Relaxed surfaces of Th2Pd (I4/mcm)

Miller indices refer to the conventional cell with roughly a = 7.3 Å, c = 6.0 Å. A slab's termination, or an adsorbate's site, needn't be the most stable one. Unless it was free, the lattice is the bulk crystal's, which may come from another functional.

A (211) slab (10 Pd and 20 Th atoms), relaxed in r2SCAN:
30
Lattice="5.9744 0 0 1.5255 9.3155 0 0 0 28.5361" pbc="T T F"
Pd 2.459 8.352 8.084
Th 5.381 4.014 8.295
Th 2.249 1.622 8.565
Th 5.416 7.703 8.57
Th 2.266 5.368 9.031
Pd 5.137 1.157 9.103
Pd 3.72 3.239 10.625
Th 2.302 8.317 10.943
Th 5.301 5.886 11.376
Th 0.755 2.738 11.455
Th 3.699 0.348 11.829
Pd 2.306 5.395 12.138
Pd 6.751 7.52 13.565
Th 3.791 3.226 13.781
Th 0.761 0.843 14.222
Th 3.773 7.002 14.314
Th 6.718 4.619 14.755
Pd 3.757 0.325 14.971
Pd 2.228 2.449 16.398
Th 6.81 7.497 16.707
Th 3.779 5.106 17.081
Th 5.207 1.958 17.16
Th 3.757 8.843 17.593
Pd 0.814 4.605 17.911
Pd 5.371 6.687 19.433
Th 2.268 2.476 19.505
Th 5.093 0.142 19.966
Th 2.285 6.223 19.971
Th 5.127 3.83 20.241
Pd 3.6 8.808 20.452

A (001) slab (10 Pd and 20 Th atoms), relaxed in r2SCAN with the first 12 atoms held:
30
Lattice="7.3258 0 0 0 7.3258 0 0 0 29.0144" pbc="T T F"
Th 2.472 1.191 12.275
Th 6.135 2.472 12.275
Th 1.191 4.854 12.275
Th 4.854 6.135 12.275
Pd 0 0 13.763
Pd 3.663 3.663 13.763
Th 4.854 1.191 15.251
Th 1.191 2.472 15.251
Th 6.135 4.854 15.251
Th 2.472 6.135 15.251
Pd 0 0 16.74
Pd 3.663 3.663 16.74
Pd 0 0 8.073
Pd 3.663 3.663 8.073
Th 4.909 1.247 9.306
Th 1.247 2.416 9.306
Th 6.079 4.909 9.306
Th 2.416 6.079 9.306
Pd 0 0 10.888
Pd 3.663 3.663 10.888
Th 2.493 1.169 18.29
Th 6.156 2.493 18.29
Th 1.169 4.832 18.29
Th 4.832 6.156 18.29
Pd 0 0 19.788
Pd 3.663 3.663 19.788
Th 4.832 1.169 21.085
Th 1.169 2.493 21.085
Th 6.156 4.832 21.085
Th 2.493 6.156 21.085

A (110) slab (6 Pd and 12 Th atoms), relaxed in r2SCAN with the first 6 atoms held:
18
Lattice="5.9531 0 0 2.9765 5.1801 0 0 0 29.4764" pbc="T T F"
Th 5.953 0.906 12.99
Th 5.953 4.274 12.99
Th 2.977 2.59 14.674
Pd 1.488 0 15.58
Pd 4.465 0 15.58
Th 5.953 2.59 16.486
Th 2.977 1.003 7.988
Th 2.977 4.177 7.988
Th 5.953 2.59 9.388
Pd 1.488 0 10.409
Pd 4.465 0 10.409
Th 2.977 2.59 11.312
Th 2.977 0.907 18.223
Th 2.977 4.273 18.223
Th 5.953 2.59 19.835
Pd 1.488 0 20.804
Pd 4.465 0 20.804
Th 2.977 2.59 21.464

A (332) slab (14 Pd and 28 Th atoms), relaxed in r2SCAN:
42
Lattice="10.3233 0 0 0 10.3602 0 0 0 24.6556" pbc="T T F"
Th 0.637 7.77 7.935
Pd 9.007 5.482 8.039
Th 3.886 6.167 8.048
Th 7.214 7.77 7.957
Th 3.886 9.373 8.048
Pd 9.007 10.058 8.039
Pd 6.343 0.11 9.223
Th 8.259 2.59 9.199
Pd 6.343 5.07 9.223
Th 1.273 0.899 9.35
Th 4.666 2.59 9.375
Th 1.273 4.281 9.35
Pd 3.847 0.08 10.83
Pd 3.847 5.1 10.83
Th 8.983 6.061 10.835
Th 2.158 7.77 10.834
Th 8.983 9.48 10.835
Th 5.612 7.77 10.898
Th 9.898 2.59 12.207
Th 6.449 0.942 12.328
Th 6.449 4.238 12.328
Pd 1.287 5.185 12.328
Pd 1.287 10.355 12.328
Th 3 2.59 12.449
Pd 9.051 0.08 13.826
Pd 9.051 5.1 13.826
Th 3.915 6.061 13.821
Th 0.417 7.77 13.822
Th 7.286 7.77 13.757
Th 3.915 9.48 13.821
Th 1.301 0.899 15.305
Th 8.232 2.59 15.28
Th 1.301 4.281 15.305
Pd 6.555 0.11 15.432
Pd 6.555 5.07 15.432
Th 4.639 2.59 15.457
Pd 3.891 5.482 16.617
Th 9.012 6.167 16.607
Th 9.012 9.373 16.607
Pd 3.891 10.058 16.617
Th 1.937 7.77 16.72
Th 5.684 7.77 16.699

A (312) slab (12 Pd and 24 Th atoms), relaxed in r2SCAN:
36
Lattice="5.9744 0 0 0.0426 14.6254 0 0 0 26.0401" pbc="T T F"
Th 3.945 3.283 8.097
Th 0.954 5.688 8.178
Pd 3.968 10.079 8.64
Pd 0.883 2.813 8.674
Th 0.94 9.353 9.035
Th 3.79 6.946 9.068
Th 5.214 12.53 9.598
Th 2.285 0.406 9.714
Pd 2.132 11.994 9.984
Pd 5.226 4.583 10.333
Th 5.18 1.536 11.062
Th 2.315 3.914 11.091
Th 3.762 9.52 11.439
Th 0.844 7.045 11.482
Pd 0.736 13.748 11.906
Pd 3.833 6.422 12.138
Th 0.704 10.673 12.553
Th 3.729 13.095 12.625
Th 2.288 1.53 13.415
Th 5.313 3.952 13.487
Pd 2.184 8.203 13.902
Pd 5.281 0.878 14.134
Th 2.255 5.105 14.601
Th 5.173 7.58 14.558
Th 3.702 10.711 14.949
Th 0.837 13.089 14.978
Pd 0.791 10.042 15.707
Pd 3.885 2.631 16.056
Th 3.732 14.219 16.326
Th 0.803 2.096 16.442
Th 5.077 5.273 17.005
Th 2.227 7.679 16.972
Pd 2.049 4.546 17.4
Pd 5.134 11.813 17.366
Th 5.063 8.937 17.862
Th 2.072 11.342 17.943

A (112) slab (10 Pd and 20 Th atoms), relaxed in r2SCAN:
30
Lattice="5.9744 0 0 0 10.3602 0 0 0 27.6211" pbc="T T F"
Th 2.225 2.59 8.048
Th 3.85 6.007 8.694
Th 3.85 9.534 8.694
Pd 0.817 0.14 8.758
Pd 0.817 5.04 8.758
Th 5.114 2.59 9.654
Th 0.868 7.77 10.155
Pd 5.213 5.264 11.245
Pd 5.213 10.276 11.245
Th 2.246 0.906 11.264
Th 2.246 4.274 11.264
Th 3.728 7.77 12.005
Th 5.276 2.59 13.014
Pd 3.75 5.238 13.811
Th 0.763 6.108 13.811
Th 0.763 9.432 13.811
Pd 3.75 10.302 13.811
Th 2.224 2.59 14.607
Th 3.772 7.77 15.616
Th 5.254 0.906 16.357
Th 5.254 4.274 16.357
Pd 2.287 5.264 16.376
Pd 2.287 10.276 16.376
Th 0.657 7.77 17.466
Th 2.386 2.59 17.967
Pd 0.709 0.14 18.863
Pd 0.709 5.04 18.863
Th 3.649 6.007 18.928
Th 3.649 9.534 18.928
Th 5.275 2.59 19.573

A (321) slab (12 Pd and 24 Th atoms), relaxed in r2SCAN with the first 15 atoms held:
36
Lattice="5.9744 0 0 -1.4404 13.905 0 0 0 26.9892" pbc="T T F"
Th 2.246 2.79 11.367
Pd 3.75 5.522 11.488
Th 0.828 12.894 11.656
Th 5.189 0.546 12.281
Pd 2.267 7.917 12.449
Th 3.771 10.65 12.57
Th -0.72 7.58 13.29
Pd 0.784 10.312 13.41
Th 5.277 3.779 13.579
Th 2.223 5.336 14.204
Pd -0.699 12.707 14.372
Th 2.246 1.535 14.492
Th 2.288 12.37 15.213
Pd 5.233 1.198 15.333
Th 2.311 8.569 15.502
Th 0.84 3.226 8.109
Th 3.621 4.671 8.587
Th 3.692 1.076 8.785
Pd 0.974 12.353 8.829
Pd 0.595 0.68 9.445
Th 3.919 11.783 9.431
Th 3.874 8.194 9.866
Th 0.781 9.677 10.378
Pd 5.213 3.137 10.538
Th 0.798 5.915 10.559
Th -0.76 10.087 16.123
Th 5.286 6.308 16.364
Pd 3.79 3.54 16.478
Th 0.789 3.234 17.077
Pd 2.322 5.913 17.255
Th -0.668 13.384 17.388
Th 3.645 0.956 17.824
Pd 0.834 8.335 18.191
Th 2.121 11.133 18.285
Th 3.679 8.01 18.811
Pd -0.953 10.565 18.932

A (111) slab (24 Pd and 48 Th atoms), relaxed in r2SCAN:
72
Lattice="9.4396 0 0 -1.931 17.3218 0 0 0 27.3434" pbc="T T F"
Th 4.67 1.946 8.108
Th 4.532 16.543 8.082
Th 8.233 2.306 8.505
Th 2.859 11.196 8.679
Pd 1.77 1.498 8.905
Pd 5.484 10.066 8.939
Pd 2.98 14.104 8.894
Pd 8.548 5.298 8.981
Th 1.864 4.352 9.189
Th 5.756 13.077 9.211
Th 7.555 16.27 9.726
Th 5.568 4.817 9.776
Th 3.728 7.624 9.849
Th -0.011 13.396 9.821
Th 7.451 8.013 10.251
Th 1.737 16.615 10.324
Pd 7.666 11.109 10.627
Pd 0.928 6.92 10.651
Pd 3.778 2.515 10.8
Pd 4.737 15.488 10.784
Th 6.577 1.222 11.108
Th 0.989 9.942 11.113
Th 0.901 1.697 11.737
Th 8.506 4.536 11.723
Th 4.722 10.367 11.718
Th 2.854 13.147 11.75
Th 2.766 4.957 12.393
Th 6.589 13.593 12.407
Pd 5.659 3.716 12.71
Pd 2.824 8.072 12.701
Pd 0 12.368 12.686
Pd 6.559 16.713 12.709
Th 5.692 6.833 12.921
Th -0.017 15.501 12.906
Th -0.039 7.259 13.642
Th 7.569 10.052 13.627
Th 3.794 1.402 13.702
Th 3.694 15.93 13.716
Th 7.502 1.828 14.423
Th 1.84 10.482 14.437
Pd 0.93 0.589 14.642
Pd 7.535 4.945 14.634
Pd 4.704 9.27 14.635
Pd 1.823 13.615 14.657
Th 4.674 12.389 14.936
Th 0.988 3.704 14.95
Th 4.688 4.125 15.621
Th 2.854 6.964 15.607
Th -1.031 12.836 15.593
Th 6.541 15.616 15.625
Th 6.617 7.439 16.235
Th 0.834 16.041 16.23
Pd -0.023 6.146 16.544
Pd 6.526 10.495 16.559
Pd 2.827 1.741 16.692
Pd 3.597 14.874 16.716
Th 0.087 9.367 17.02
Th 5.743 0.647 17.093
Th 0.027 1.037 17.494
Th 1.834 12.586 17.522
Th 7.626 3.844 17.567
Th 3.708 9.712 17.617
Th 5.507 12.905 18.132
Th 1.891 4.309 18.154
Pd 4.646 3.363 18.363
Pd 1.984 7.163 18.438
Pd -1.157 11.879 18.45
Pd 5.779 15.917 18.404
Th -1.036 14.787 18.665
Th 4.961 6.355 18.839
Th 8.524 6.715 19.235
Th 6.731 9.44 19.261

A (321) slab (24 Pd and 48 Th atoms), relaxed in r2SCAN:
72
Lattice="5.9744 0 0 -2.8808 27.8099 0 0 0 27.7824" pbc="T T F"
Th 0.848 3.227 8.18
Th 3.661 4.63 8.625
Th 3.688 1.083 8.847
Pd 1.064 12.516 8.829
Pd -0.498 26.242 8.895
Th 2.361 15.034 8.959
Pd 0.607 0.697 9.51
Th 3.982 11.904 9.465
Th 2.449 25.707 9.48
Pd -0.764 14.706 9.59
Th 3.951 8.257 9.843
Th 2.38 22.076 9.928
Th 0.853 9.743 10.36
Th -0.722 23.525 10.378
Pd 3.698 17.113 10.493
Pd 5.229 3.142 10.617
Th 0.874 5.926 10.568
Th -0.753 19.753 10.64
Pd 2.219 19.459 11.247
Pd 3.84 5.604 11.437
Th 0.736 16.705 11.425
Th 2.26 2.804 11.474
Th 0.842 12.964 11.667
Th -0.639 26.833 11.689
Th 5.176 0.552 12.325
Th 3.733 14.5 12.284
Pd 2.321 7.911 12.399
Pd 0.75 21.752 12.355
Th 3.85 10.649 12.551
Th 2.355 24.522 12.57
Th -0.642 7.61 13.223
Th -2.198 21.455 13.258
Pd 0.862 10.323 13.399
Pd -0.608 24.217 13.39
Th 3.747 17.704 13.541
Th 5.321 3.816 13.634
Th 0.738 19.204 14.148
Th 2.312 5.316 14.242
Pd -0.777 12.696 14.384
Pd -2.188 26.613 14.392
Th 2.284 1.565 14.524
Th 0.728 15.41 14.56
Th 2.209 12.371 15.231
Th 0.824 26.307 15.212
Pd 5.309 1.267 15.427
Pd 3.739 15.109 15.383
Th 2.326 8.519 15.499
Th 0.884 22.467 15.458
Th -0.757 10.056 16.116
Th -2.157 23.997 16.093
Pd 2.22 17.415 16.345
Th 3.8 20.216 16.308
Th -0.651 6.315 16.357
Pd 3.841 3.56 16.535
Th 0.838 3.267 17.143
Th -0.789 17.094 17.215
Pd 0.831 19.877 17.165
Pd 2.361 5.907 17.29
Th -0.768 13.276 17.422
Th -2.074 27.305 17.405
Th 3.679 0.944 17.855
Th 2.109 14.763 17.939
Pd 0.849 8.314 18.193
Th 2.078 11.116 18.318
Pd -0.522 22.323 18.273
Th 0.73 25.123 18.302
Th 3.699 7.986 18.823
Th 2.372 21.937 18.936
Pd -2.298 24.588 18.888
Pd -0.979 10.504 18.954
Th 2.398 18.39 19.158
Th -0.763 19.793 19.602
